Relaxed crystal structures

Lu24Cu23SbO72 (P-1), relaxed in r2SCAN+U:
{"group": "P-1", "cell": {"a": 10.57, "b": 10.574, "c": 13.813, "alpha": 106.46, "beta": 102.65, "gamma": 109.48}, "sites": [["Lu", "2i", 0.001, 0.1756, 0.5761], ["Lu", "2i", 0.0678, 0.0744, 0.2416], ["Lu", "2i", 0.1009, 0.4262, 0.424], ["Lu", "2i", 0.1666, 0.3258, 0.0923], ["Lu", "2i", 0.1691, 0.6782, 0.2425], ["Lu", "2i", 0.2231, 0.5761, 0.9041], ["Lu", "2i", 0.2713, 0.9353, 0.0925], ["Lu", "2i", 0.332, 0.16, 0.8995], ["Lu", "2i", 0.3328, 0.8188, 0.7558], ["Lu", "2i", 0.399, 0.07, 0.5744], ["Lu", "2i", 0.4291, 0.416, 0.7443], ["Lu", "2i", 0.496, 0.3246, 0.4206], ["Cu", "1a", 0, 0, 0], ["Cu", "1c", 0, 0.5, 0], ["Cu", "1d", 0.5, 0, 0], ["Cu", "2i", 0.0829, 0.752, 0.8333], ["Cu", "2i", 0.0844, 0.2501, 0.8341], ["Cu", "2i", 0.163, 0.9954, 0.6643], ["Cu", "2i", 0.1653, 0.4983, 0.6651], ["Cu", "2i", 0.2473, 0.2466, 0.4969], ["Cu", "2i", 0.2488, 0.7489, 0.4995], ["Cu", "2i", 0.3328, 0.5036, 0.3353], ["Cu", "2i", 0.334, 0.002, 0.3325], ["Cu", "2i", 0.4133, 0.7543, 0.1674], ["Cu", "2i", 0.4254, 0.2603, 0.1632], ["Sb", "1e", 0.5, 0.5, 0], ["O", "2i", 0.001, 0.6038, 0.451], ["O", "2i", 0.0142, 0.4493, 0.1168], ["O", "2i", 0.0507, 0.3525, 0.7518], ["O", "2i", 0.0576, 0.0995, 0.7082], ["O", "2i", 0.0584, 0.8495, 0.9601], ["O", "2i", 0.0636, 0.198, 0.4162], ["O", "2i", 0.1022, 0.3002, 0.2471], ["O", "2i", 0.1061, 0.6476, 0.708], ["O", "2i", 0.1121, 0.4022, 0.9597], ["O", "2i", 0.12, 0.1485, 0.9163], ["O", "2i", 0.1522, 0.0495, 0.5493], ["O", "2i", 0.1672, 0.9015, 0.2164], ["O", "2i", 0.1695, 0.1069, 0.1147], ["O", "2i", 0.1765, 0.9436, 0.7808], ["O", "2i", 0.2188, 0.8536, 0.4183], ["O", "2i", 0.2213, 0.6005, 0.3739], ["O", "2i", 0.2222, 0.3473, 0.622], ["O", "2i", 0.2289, 0.704, 0.0863], ["O", "2i", 0.2672, 0.8011, 0.9138], ["O", "2i", 0.274, 0.1511, 0.3727], ["O", "2i", 0.2741, 0.8976, 0.6249], ["O", "2i", 0.2804, 0.6453, 0.581], ["O", "2i", 0.3182, 0.5519, 0.2169], ["O", "2i", 0.3303, 0.3926, 0.8739], ["O", "2i", 0.3332, 0.6008, 0.7816], ["O", "2i", 0.3467, 0.4507, 0.4515], ["O", "2i", 0.3915, 0.8503, 0.2938], ["O", "2i", 0.3929, 0.1024, 0.0361], ["O", "2i", 0.3974, 0.3815, 0.0758], ["O", "2i", 0.4015, 0.1971, 0.7521], ["O", "2i", 0.4311, 0.2944, 0.5785], ["O", "2i", 0.4346, 0.6566, 0.0398], ["O", "2i", 0.4387, 0.4048, 0.2922], ["O", "2i", 0.4487, 0.1509, 0.2492], ["O", "2i", 0.4852, 0.0435, 0.8792], ["O", "2i", 0.4999, 0.1019, 0.4493]]}

Lu24Cu23AlO72 (P-1), relaxed in r2SCAN+U:
{"group": "P-1", "cell": {"a": 10.524, "b": 10.565, "c": 13.76, "alpha": 102.68, "beta": 106.71, "gamma": 109.12}, "sites": [["Lu", "2i", 0.0692, 0.7315, 0.9092], ["Lu", "2i", 0.072, 0.3992, 0.5754], ["Lu", "2i", 0.0735, 0.0654, 0.2414], ["Lu", "2i", 0.1764, 0.0013, 0.5753], ["Lu", "2i", 0.1763, 0.3366, 0.9039], ["Lu", "2i", 0.179, 0.67, 0.2421], ["Lu", "2i", 0.3223, 0.8317, 0.7588], ["Lu", "2i", 0.3248, 0.1668, 0.0905], ["Lu", "2i", 0.3249, 0.4972, 0.4231], ["Lu", "2i", 0.4199, 0.4292, 0.7549], ["Lu", "2i", 0.4256, 0.7654, 0.0891], ["Lu", "2i", 0.4271, 0.1018, 0.4242], ["Cu", "1a", 0, 0, 0], ["Cu", "1c", 0, 0.5, 0], ["Cu", "1d", 0.5, 0, 0], ["Cu", "2i", 0.0012, 0.3329, 0.3331], ["Cu", "2i", 0.002, 0.8348, 0.3344], ["Cu", "2i", 0.2474, 0.5846, 0.833], ["Cu", "2i", 0.2489, 0.2491, 0.4988], ["Cu", "2i", 0.2503, 0.7494, 0.5002], ["Cu", "2i", 0.2506, 0.0851, 0.8331], ["Cu", "2i", 0.251, 0.9178, 0.1661], ["Cu", "2i", 0.2586, 0.4232, 0.1629], ["Cu", "2i", 0.4983, 0.6661, 0.6675], ["Cu", "2i", 0.4991, 0.1648, 0.6665], ["Al", "1e", 0.5, 0.5, 0], ["O", "2i", 0.047, 0.4864, 0.8813], ["O", "2i", 0.0503, 0.1528, 0.5492], ["O", "2i", 0.0517, 0.8202, 0.2169], ["O", "2i", 0.0989, 0.0567, 0.707], ["O", "2i", 0.1003, 0.8333, 0.7836], ["O", "2i", 0.1012, 0.7242, 0.3743], ["O", "2i", 0.1045, 0.3927, 0.0389], ["O", "2i", 0.1038, 0.5001, 0.449], ["O", "2i", 0.1048, 0.168, 0.1152], ["O", "2i", 0.1458, 0.7805, 0.5815], ["O", "2i", 0.1488, 0.1188, 0.9158], ["O", "2i", 0.1488, 0.6081, 0.7066], ["O", "2i", 0.1518, 0.2744, 0.3724], ["O", "2i", 0.1518, 0.9425, 0.0397], ["O", "2i", 0.1526, 0.4472, 0.2449], ["O", "2i", 0.1964, 0.3989, 0.7511], ["O", "2i", 0.1984, 0.7321, 0.0849], ["O", "2i", 0.1994, 0.0651, 0.4174], ["O", "2i", 0.298, 0.7694, 0.9144], ["O", "2i", 0.2986, 0.4333, 0.5805], ["O", "2i", 0.3011, 0.1022, 0.2475], ["O", "2i", 0.3484, 0.2239, 0.6246], ["O", "2i", 0.3501, 0.8938, 0.2929], ["O", "2i", 0.352, 0.0503, 0.7504], ["O", "2i", 0.3524, 0.5623, 0.9562], ["O", "2i", 0.3538, 0.718, 0.4183], ["O", "2i", 0.3681, 0.3953, 0.0786], ["O", "2i", 0.3968, 0.9988, 0.5496], ["O", "2i", 0.3977, 0.6681, 0.2172], ["O", "2i", 0.4004, 0.1095, 0.9587], ["O", "2i", 0.4, 0.3375, 0.8838], ["O", "2i", 0.3997, 0.7764, 0.6267], ["O", "2i", 0.4032, 0.444, 0.29], ["O", "2i", 0.4482, 0.6804, 0.7842], ["O", "2i", 0.4495, 0.0151, 0.1172], ["O", "2i", 0.4503, 0.3485, 0.4496]]}

Lu24Cu23GeO72 (P-1), relaxed in r2SCAN+U:
{"group": "P-1", "cell": {"a": 10.539, "b": 10.565, "c": 13.773, "alpha": 102.72, "beta": 106.56, "gamma": 109.32}, "sites": [["Lu", "2i", 0.0672, 0.7299, 0.9086], ["Lu", "2i", 0.0714, 0.3989, 0.575], ["Lu", "2i", 0.0739, 0.0663, 0.2414], ["Lu", "2i", 0.1707, 0.3355, 0.9032], ["Lu", "2i", 0.1761, 0.0014, 0.5755], ["Lu", "2i", 0.179, 0.6683, 0.2421], ["Lu", "2i", 0.3222, 0.8315, 0.7582], ["Lu", "2i", 0.3251, 0.1669, 0.0913], ["Lu", "2i", 0.3249, 0.4968, 0.4222], ["Lu", "2i", 0.4194, 0.4306, 0.7512], ["Lu", "2i", 0.4243, 0.7705, 0.0918], ["Lu", "2i", 0.4266, 0.1012, 0.4242], ["Cu", "1a", 0, 0, 0], ["Cu", "1c", 0, 0.5, 0], ["Cu", "1d", 0.5, 0, 0], ["Cu", "2i", 0.0012, 0.3334, 0.3327], ["Cu", "2i", 0.0026, 0.8352, 0.3344], ["Cu", "2i", 0.2481, 0.2486, 0.4983], ["Cu", "2i", 0.2478, 0.5851, 0.8329], ["Cu", "2i", 0.2501, 0.0841, 0.8338], ["Cu", "2i", 0.2504, 0.7502, 0.5001], ["Cu", "2i", 0.2496, 0.9175, 0.1663], ["Cu", "2i", 0.2602, 0.4237, 0.1627], ["Cu", "2i", 0.4975, 0.6668, 0.6661], ["Cu", "2i", 0.499, 0.1654, 0.6661], ["Ge", "1e", 0.5, 0.5, 0], ["O", "2i", 0.047, 0.486, 0.8802], ["O", "2i", 0.05, 0.1526, 0.5494], ["O", "2i", 0.053, 0.8212, 0.2172], ["O", "2i", 0.1, 0.0577, 0.708], ["O", "2i", 0.1002, 0.8333, 0.784], ["O", "2i", 0.1013, 0.7246, 0.3742], ["O", "2i", 0.1032, 0.5002, 0.4491], ["O", "2i", 0.1058, 0.1686, 0.1152], ["O", "2i", 0.1057, 0.3945, 0.039], ["O", "2i", 0.146, 0.7811, 0.5817], ["O", "2i", 0.1486, 0.1193, 0.9163], ["O", "2i", 0.1493, 0.608, 0.7066], ["O", "2i", 0.1511, 0.2742, 0.3726], ["O", "2i", 0.1511, 0.942, 0.0397], ["O", "2i", 0.1519, 0.4469, 0.2458], ["O", "2i", 0.1975, 0.3994, 0.7516], ["O", "2i", 0.198, 0.7321, 0.0852], ["O", "2i", 0.1986, 0.0644, 0.417], ["O", "2i", 0.2975, 0.433, 0.58], ["O", "2i", 0.2976, 0.7695, 0.9145], ["O", "2i", 0.301, 0.1024, 0.2476], ["O", "2i", 0.3483, 0.2239, 0.624], ["O", "2i", 0.3508, 0.8936, 0.2924], ["O", "2i", 0.3515, 0.5635, 0.9584], ["O", "2i", 0.3532, 0.0517, 0.7518], ["O", "2i", 0.3538, 0.7183, 0.4181], ["O", "2i", 0.3746, 0.3969, 0.0766], ["O", "2i", 0.3964, 0.9989, 0.5493], ["O", "2i", 0.3983, 0.6673, 0.2172], ["O", "2i", 0.3993, 0.7773, 0.6261], ["O", "2i", 0.3996, 0.3388, 0.8831], ["O", "2i", 0.4009, 0.1106, 0.9592], ["O", "2i", 0.4035, 0.4413, 0.2909], ["O", "2i", 0.448, 0.681, 0.7837], ["O", "2i", 0.4492, 0.0143, 0.117], ["O", "2i", 0.4503, 0.3476, 0.4506]]}

Lu24YCu23O72 (P-1), relaxed in r2SCAN+U:
{"group": "P-1", "cell": {"a": 10.588, "b": 10.601, "c": 13.796, "alpha": 102.37, "beta": 106.7, "gamma": 109.19}, "sites": [["Lu", "2i", 0.0726, 0.3974, 0.5758], ["Lu", "2i", 0.076, 0.7256, 0.9062], ["Lu", "2i", 0.088, 0.0793, 0.2558], ["Lu", "2i", 0.1749, 0.0028, 0.5762], ["Lu", "2i", 0.1754, 0.3347, 0.9102], ["Lu", "2i", 0.1779, 0.6689, 0.2417], ["Lu", "2i", 0.3165, 0.8281, 0.7555], ["Lu", "2i", 0.3248, 0.5004, 0.4245], ["Lu", "2i", 0.3365, 0.1669, 0.1008], ["Lu", "2i", 0.4267, 0.4338, 0.7583], ["Lu", "2i", 0.4294, 0.0998, 0.4239], ["Lu", "2i", 0.4319, 0.766, 0.0904], ["Y", "1a", 0, 0, 0], ["Cu", "1c", 0, 0.5, 0], ["Cu", "1d", 0.5, 0, 0], ["Cu", "1e", 0.5, 0.5, 0], ["Cu", "2i", 0.0006, 0.8331, 0.3316], ["Cu", "2i", 0.0022, 0.3383, 0.3353], ["Cu", "2i", 0.2427, 0.0785, 0.8353], ["Cu", "2i", 0.2491, 0.4133, 0.1685], ["Cu", "2i", 0.2491, 0.7505, 0.4995], ["Cu", "2i", 0.2507, 0.5806, 0.833], ["Cu", "2i", 0.2535, 0.2536, 0.5037], ["Cu", "2i", 0.2605, 0.9115, 0.1672], ["Cu", "2i", 0.4955, 0.6626, 0.6635], ["Cu", "2i", 0.4979, 0.1678, 0.666], ["O", "2i", 0.0488, 0.1508, 0.5508], ["O", "2i", 0.0504, 0.4858, 0.8827], ["O", "2i", 0.0507, 0.8184, 0.2152], ["O", "2i", 0.0951, 0.054, 0.7088], ["O", "2i", 0.0973, 0.3887, 0.0408], ["O", "2i", 0.0999, 0.7241, 0.3732], ["O", "2i", 0.1006, 0.8284, 0.7803], ["O", "2i", 0.1029, 0.5027, 0.4514], ["O", "2i", 0.1204, 0.1879, 0.1382], ["O", "2i", 0.1401, 0.1115, 0.9193], ["O", "2i", 0.1457, 0.7819, 0.5809], ["O", "2i", 0.1481, 0.6037, 0.7067], ["O", "2i", 0.1519, 0.4552, 0.2526], ["O", "2i", 0.1529, 0.2807, 0.3799], ["O", "2i", 0.1733, 0.9322, 0.041], ["O", "2i", 0.1994, 0.3967, 0.7529], ["O", "2i", 0.205, 0.0708, 0.4214], ["O", "2i", 0.206, 0.7261, 0.0877], ["O", "2i", 0.3001, 0.4353, 0.5839], ["O", "2i", 0.302, 0.7646, 0.9137], ["O", "2i", 0.3048, 0.0956, 0.2477], ["O", "2i", 0.345, 0.0513, 0.7528], ["O", "2i", 0.347, 0.2252, 0.6283], ["O", "2i", 0.349, 0.5568, 0.9599], ["O", "2i", 0.3515, 0.3815, 0.0861], ["O", "2i", 0.3516, 0.8898, 0.2954], ["O", "2i", 0.3539, 0.7201, 0.4195], ["O", "2i", 0.3964, 0.1077, 0.9604], ["O", "2i", 0.3965, 0.0009, 0.551], ["O", "2i", 0.3969, 0.3332, 0.8856], ["O", "2i", 0.3975, 0.7748, 0.6249], ["O", "2i", 0.4027, 0.6672, 0.218], ["O", "2i", 0.4053, 0.447, 0.296], ["O", "2i", 0.4445, 0.6763, 0.7805], ["O", "2i", 0.4497, 0.347, 0.451], ["O", "2i", 0.4632, 0.0197, 0.122]]}

Lu24Cu23InO72 (P-1), relaxed in r2SCAN+U:
{"group": "P-1", "cell": {"a": 10.575, "b": 10.593, "c": 13.786, "alpha": 102.54, "beta": 106.8, "gamma": 109.11}, "sites": [["Lu", "2i", 0.0686, 0.7331, 0.9092], ["Lu", "2i", 0.0711, 0.3996, 0.576], ["Lu", "2i", 0.0734, 0.0661, 0.2419], ["Lu", "2i", 0.168, 0.334, 0.9015], ["Lu", "2i", 0.1758, 0.0006, 0.5755], ["Lu", "2i", 0.1817, 0.6711, 0.2436], ["Lu", "2i", 0.3219, 0.831, 0.7582], ["Lu", "2i", 0.3243, 0.1652, 0.0902], ["Lu", "2i", 0.3248, 0.4973, 0.4237], ["Lu", "2i", 0.4158, 0.4257, 0.7487], ["Lu", "2i", 0.425, 0.7731, 0.0931], ["Lu", "2i", 0.4272, 0.1022, 0.4242], ["Cu", "1a", 0, 0, 0], ["Cu", "1c", 0, 0.5, 0], ["Cu", "1d", 0.5, 0, 0], ["Cu", "2i", 0.002, 0.3327, 0.3341], ["Cu", "2i", 0.0034, 0.8362, 0.3355], ["Cu", "2i", 0.2416, 0.5874, 0.8328], ["Cu", "2i", 0.2477, 0.2477, 0.4978], ["Cu", "2i", 0.2494, 0.9185, 0.1668], ["Cu", "2i", 0.2503, 0.0851, 0.8323], ["Cu", "2i", 0.2508, 0.7497, 0.5004], ["Cu", "2i", 0.2566, 0.4216, 0.1645], ["Cu", "2i", 0.4984, 0.1635, 0.6655], ["Cu", "2i", 0.4994, 0.6669, 0.6679], ["In", "1e", 0.5, 0.5, 0], ["O", "2i", 0.0404, 0.4821, 0.8792], ["O", "2i", 0.0501, 0.1527, 0.5492], ["O", "2i", 0.054, 0.8224, 0.2185], ["O", "2i", 0.0966, 0.0545, 0.7054], ["O", "2i", 0.0981, 0.8328, 0.7823], ["O", "2i", 0.1018, 0.7247, 0.3747], ["O", "2i", 0.103, 0.392, 0.0395], ["O", "2i", 0.1036, 0.1672, 0.115], ["O", "2i", 0.1039, 0.4997, 0.4495], ["O", "2i", 0.1464, 0.7806, 0.5808], ["O", "2i", 0.1477, 0.1172, 0.9145], ["O", "2i", 0.1484, 0.6095, 0.7048], ["O", "2i", 0.151, 0.9426, 0.0401], ["O", "2i", 0.1527, 0.2749, 0.3725], ["O", "2i", 0.1535, 0.4484, 0.247], ["O", "2i", 0.1961, 0.4027, 0.7522], ["O", "2i", 0.1983, 0.7343, 0.0857], ["O", "2i", 0.1998, 0.0652, 0.417], ["O", "2i", 0.2954, 0.7728, 0.9131], ["O", "2i", 0.2967, 0.431, 0.58], ["O", "2i", 0.3006, 0.1027, 0.2475], ["O", "2i", 0.3325, 0.5664, 0.9588], ["O", "2i", 0.3477, 0.2216, 0.6226], ["O", "2i", 0.3495, 0.0468, 0.7488], ["O", "2i", 0.3514, 0.8951, 0.2931], ["O", "2i", 0.3541, 0.7182, 0.4188], ["O", "2i", 0.3597, 0.3882, 0.0801], ["O", "2i", 0.3851, 0.3182, 0.8683], ["O", "2i", 0.397, 0.9982, 0.549], ["O", "2i", 0.3986, 0.6697, 0.2185], ["O", "2i", 0.4003, 0.7763, 0.6267], ["O", "2i", 0.4018, 0.1107, 0.9592], ["O", "2i", 0.4038, 0.445, 0.2912], ["O", "2i", 0.4491, 0.681, 0.7844], ["O", "2i", 0.4497, 0.0145, 0.1172], ["O", "2i", 0.4508, 0.3488, 0.4495]]}

Lu24Cu23ScO72 (P-1), relaxed in r2SCAN+U:
{"group": "P-1", "cell": {"a": 10.551, "b": 10.586, "c": 13.776, "alpha": 102.54, "beta": 106.61, "gamma": 109.22}, "sites": [["Lu", "2i", 0.0679, 0.7327, 0.9094], ["Lu", "2i", 0.0712, 0.3996, 0.5756], ["Lu", "2i", 0.0735, 0.0658, 0.2415], ["Lu", "2i", 0.1701, 0.3348, 0.9009], ["Lu", "2i", 0.1757, 0.0004, 0.5754], ["Lu", "2i", 0.1814, 0.6709, 0.2432], ["Lu", "2i", 0.3221, 0.8318, 0.7586], ["Lu", "2i", 0.325, 0.1664, 0.0902], ["Lu", "2i", 0.3252, 0.4973, 0.4235], ["Lu", "2i", 0.4153, 0.4249, 0.7495], ["Lu", "2i", 0.4247, 0.7697, 0.0913], ["Lu", "2i", 0.4272, 0.1021, 0.4242], ["Cu", "1a", 0, 0, 0], ["Cu", "1c", 0, 0.5, 0], ["Cu", "1d", 0.5, 0, 0], ["Cu", "2i", 0.002, 0.3325, 0.3336], ["Cu", "2i", 0.0034, 0.8362, 0.3355], ["Cu", "2i", 0.2423, 0.587, 0.8323], ["Cu", "2i", 0.2478, 0.2478, 0.4976], ["Cu", "2i", 0.2503, 0.9186, 0.1664], ["Cu", "2i", 0.2509, 0.0864, 0.8323], ["Cu", "2i", 0.2506, 0.7495, 0.5004], ["Cu", "2i", 0.2591, 0.4231, 0.1637], ["Cu", "2i", 0.4984, 0.1633, 0.6657], ["Cu", "2i", 0.4987, 0.6666, 0.6679], ["Sc", "1e", 0.5, 0.5, 0], ["O", "2i", 0.0415, 0.4837, 0.8794], ["O", "2i", 0.0503, 0.1529, 0.5491], ["O", "2i", 0.0536, 0.8218, 0.2182], ["O", "2i", 0.0968, 0.055, 0.7056], ["O", "2i", 0.0983, 0.8331, 0.7827], ["O", "2i", 0.1022, 0.725, 0.3748], ["O", "2i", 0.1044, 0.1676, 0.1147], ["O", "2i", 0.1041, 0.4997, 0.449], ["O", "2i", 0.1051, 0.3932, 0.0392], ["O", "2i", 0.1457, 0.7801, 0.5809], ["O", "2i", 0.1483, 0.6094, 0.7052], ["O", "2i", 0.1489, 0.1191, 0.9152], ["O", "2i", 0.1514, 0.9429, 0.0399], ["O", "2i", 0.1527, 0.2746, 0.3721], ["O", "2i", 0.1543, 0.4477, 0.2457], ["O", "2i", 0.1949, 0.402, 0.7512], ["O", "2i", 0.198, 0.7336, 0.0855], ["O", "2i", 0.1996, 0.0649, 0.4168], ["O", "2i", 0.2954, 0.7721, 0.913], ["O", "2i", 0.2968, 0.4313, 0.5796], ["O", "2i", 0.301, 0.1028, 0.2472], ["O", "2i", 0.3377, 0.5654, 0.9567], ["O", "2i", 0.3479, 0.2217, 0.6224], ["O", "2i", 0.3498, 0.0472, 0.7485], ["O", "2i", 0.3511, 0.8951, 0.293], ["O", "2i", 0.3543, 0.7181, 0.4187], ["O", "2i", 0.3666, 0.3938, 0.08], ["O", "2i", 0.3871, 0.3218, 0.8709], ["O", "2i", 0.3969, 0.998, 0.5491], ["O", "2i", 0.3984, 0.6699, 0.2184], ["O", "2i", 0.3998, 0.7761, 0.6267], ["O", "2i", 0.4013, 0.11, 0.9588], ["O", "2i", 0.4043, 0.4449, 0.2906], ["O", "2i", 0.4485, 0.6812, 0.7845], ["O", "2i", 0.4494, 0.0143, 0.1172], ["O", "2i", 0.4508, 0.3488, 0.4494]]}

Lu24Cu23TiO72 (P-1), relaxed in r2SCAN+U:
{"group": "P-1", "cell": {"a": 10.543, "b": 10.571, "c": 13.775, "alpha": 102.68, "beta": 106.45, "gamma": 109.4}, "sites": [["Lu", "2i", 0.0662, 0.7303, 0.9086], ["Lu", "2i", 0.071, 0.399, 0.5749], ["Lu", "2i", 0.074, 0.0664, 0.2414], ["Lu", "2i", 0.1688, 0.3355, 0.9016], ["Lu", "2i", 0.1759, 0.001, 0.5755], ["Lu", "2i", 0.1802, 0.6687, 0.2426], ["Lu", "2i", 0.3222, 0.8319, 0.7583], ["Lu", "2i", 0.3253, 0.1669, 0.0912], ["Lu", "2i", 0.3253, 0.4969, 0.4223], ["Lu", "2i", 0.4173, 0.4285, 0.7497], ["Lu", "2i", 0.4238, 0.7701, 0.0915], ["Lu", "2i", 0.4267, 0.1014, 0.4242], ["Cu", "1a", 0, 0, 0], ["Cu", "1c", 0, 0.5, 0], ["Cu", "1d", 0.5, 0, 0], ["Cu", "2i", 0.0018, 0.3331, 0.3329], ["Cu", "2i", 0.0032, 0.8358, 0.3349], ["Cu", "2i", 0.2452, 0.5862, 0.8322], ["Cu", "2i", 0.2477, 0.2481, 0.4979], ["Cu", "2i", 0.2498, 0.9178, 0.1663], ["Cu", "2i", 0.2508, 0.0856, 0.8335], ["Cu", "2i", 0.2505, 0.7501, 0.5002], ["Cu", "2i", 0.2612, 0.424, 0.1629], ["Cu", "2i", 0.4973, 0.6667, 0.6663], ["Cu", "2i", 0.4986, 0.1646, 0.666], ["Ti", "1e", 0.5, 0.5, 0], ["O", "2i", 0.0445, 0.4853, 0.8795], ["O", "2i", 0.0501, 0.1527, 0.5492], ["O", "2i", 0.0537, 0.8217, 0.2176], ["O", "2i", 0.0992, 0.0572, 0.7075], ["O", "2i", 0.0991, 0.8333, 0.7837], ["O", "2i", 0.102, 0.725, 0.3744], ["O", "2i", 0.1034, 0.5, 0.449], ["O", "2i", 0.1059, 0.1686, 0.1149], ["O", "2i", 0.1067, 0.3951, 0.0388], ["O", "2i", 0.1456, 0.7807, 0.5814], ["O", "2i", 0.1488, 0.6087, 0.706], ["O", "2i", 0.1498, 0.1211, 0.9166], ["O", "2i", 0.151, 0.9422, 0.0397], ["O", "2i", 0.1516, 0.2742, 0.3724], ["O", "2i", 0.1528, 0.447, 0.2459], ["O", "2i", 0.1963, 0.4007, 0.7514], ["O", "2i", 0.198, 0.7324, 0.0853], ["O", "2i", 0.1986, 0.0642, 0.4168], ["O", "2i", 0.2963, 0.7709, 0.9136], ["O", "2i", 0.2967, 0.4323, 0.5796], ["O", "2i", 0.301, 0.1026, 0.2473], ["O", "2i", 0.347, 0.5647, 0.9568], ["O", "2i", 0.3481, 0.223, 0.6232], ["O", "2i", 0.3513, 0.8942, 0.2924], ["O", "2i", 0.3522, 0.0501, 0.7507], ["O", "2i", 0.3542, 0.7184, 0.4183], ["O", "2i", 0.3768, 0.3991, 0.0773], ["O", "2i", 0.3941, 0.3323, 0.8775], ["O", "2i", 0.3964, 0.9986, 0.5492], ["O", "2i", 0.3986, 0.668, 0.2175], ["O", "2i", 0.3991, 0.777, 0.6262], ["O", "2i", 0.4013, 0.1108, 0.9592], ["O", "2i", 0.4044, 0.4418, 0.2911], ["O", "2i", 0.4482, 0.6813, 0.7841], ["O", "2i", 0.4489, 0.0138, 0.1169], ["O", "2i", 0.4505, 0.3478, 0.4505]]}

Lu24Cu23BO72 (P-1), relaxed in r2SCAN+U:
{"group": "P-1", "cell": {"a": 10.54, "b": 10.629, "c": 13.744, "alpha": 102.98, "beta": 106.93, "gamma": 108.84}, "sites": [["Lu", "2i", 0.0732, 0.2319, 0.9094], ["Lu", "2i", 0.0726, 0.8979, 0.575], ["Lu", "2i", 0.0742, 0.5658, 0.2432], ["Lu", "2i", 0.1748, 0.8371, 0.9069], ["Lu", "2i", 0.1778, 0.5027, 0.5756], ["Lu", "2i", 0.179, 0.1708, 0.2432], ["Lu", "2i", 0.3177, 0.3315, 0.7616], ["Lu", "2i", 0.3191, 0.6688, 0.0872], ["Lu", "2i", 0.3237, 0.9981, 0.4251], ["Lu", "2i", 0.4273, 0.9352, 0.7567], ["Lu", "2i", 0.4287, 0.6016, 0.4243], ["Lu", "2i", 0.4315, 0.2655, 0.0875], ["Cu", "1a", 0, 0, 0], ["Cu", "1c", 0, 0.5, 0], ["Cu", "1d", 0.5, 0, 0], ["Cu", "2i", 0.0022, 0.3348, 0.3353], ["Cu", "2i", 0.002, 0.8349, 0.3338], ["Cu", "2i", 0.2477, 0.5903, 0.833], ["Cu", "2i", 0.249, 0.0822, 0.8319], ["Cu", "2i", 0.2486, 0.4162, 0.1658], ["Cu", "2i", 0.2504, 0.2506, 0.5021], ["Cu", "2i", 0.2496, 0.9184, 0.1666], ["Cu", "2i", 0.2513, 0.7507, 0.5003], ["Cu", "2i", 0.4991, 0.8301, 0.3311], ["Cu", "2i", 0.4996, 0.6666, 0.6678], ["B", "1e", 0.5, 0.5, 0], ["O", "2i", 0.0484, 0.9838, 0.8819], ["O", "2i", 0.0496, 0.6519, 0.5482], ["O", "2i", 0.0527, 0.3187, 0.218], ["O", "2i", 0.096, 0.5547, 0.7041], ["O", "2i", 0.0984, 0.8903, 0.0401], ["O", "2i", 0.1004, 0.224, 0.3753], ["O", "2i", 0.1012, 0.332, 0.7829], ["O", "2i", 0.1018, 0.6668, 0.1161], ["O", "2i", 0.1041, 0.0011, 0.4507], ["O", "2i", 0.1393, 0.617, 0.9128], ["O", "2i", 0.1469, 0.2828, 0.5836], ["O", "2i", 0.1478, 0.9501, 0.2495], ["O", "2i", 0.1502, 0.1075, 0.7059], ["O", "2i", 0.1524, 0.7756, 0.3738], ["O", "2i", 0.1551, 0.4431, 0.0396], ["O", "2i", 0.1988, 0.8992, 0.7498], ["O", "2i", 0.2024, 0.5676, 0.4183], ["O", "2i", 0.2031, 0.235, 0.0841], ["O", "2i", 0.2976, 0.2643, 0.9144], ["O", "2i", 0.3009, 0.9345, 0.5819], ["O", "2i", 0.3017, 0.6002, 0.2463], ["O", "2i", 0.349, 0.058, 0.9583], ["O", "2i", 0.349, 0.7256, 0.6271], ["O", "2i", 0.3501, 0.3931, 0.2919], ["O", "2i", 0.3512, 0.8863, 0.0836], ["O", "2i", 0.3535, 0.2192, 0.4196], ["O", "2i", 0.3561, 0.5519, 0.7548], ["O", "2i", 0.3906, 0.6216, 0.9575], ["O", "2i", 0.3971, 0.1663, 0.2161], ["O", "2i", 0.3975, 0.5006, 0.5503], ["O", "2i", 0.3977, 0.8373, 0.8812], ["O", "2i", 0.3996, 0.9412, 0.2919], ["O", "2i", 0.4008, 0.2797, 0.6296], ["O", "2i", 0.4509, 0.8472, 0.4496], ["O", "2i", 0.4528, 0.1874, 0.7872], ["O", "2i", 0.4691, 0.514, 0.0874]]}

LuCuO3 (Pnma), relaxed in HSE06:
{"group": "Pnma", "cell": {"a": 6.232, "b": 6.821, "c": 5.168}, "sites": [["Lu", "4c", 0.1048, 0.25, 0.4811], ["Cu", "4a", 0, 0, 0], ["O", "4c", 0.448, 0.25, 0.626], ["O", "8d", 0.1464, 0.5515, 0.7055]]}
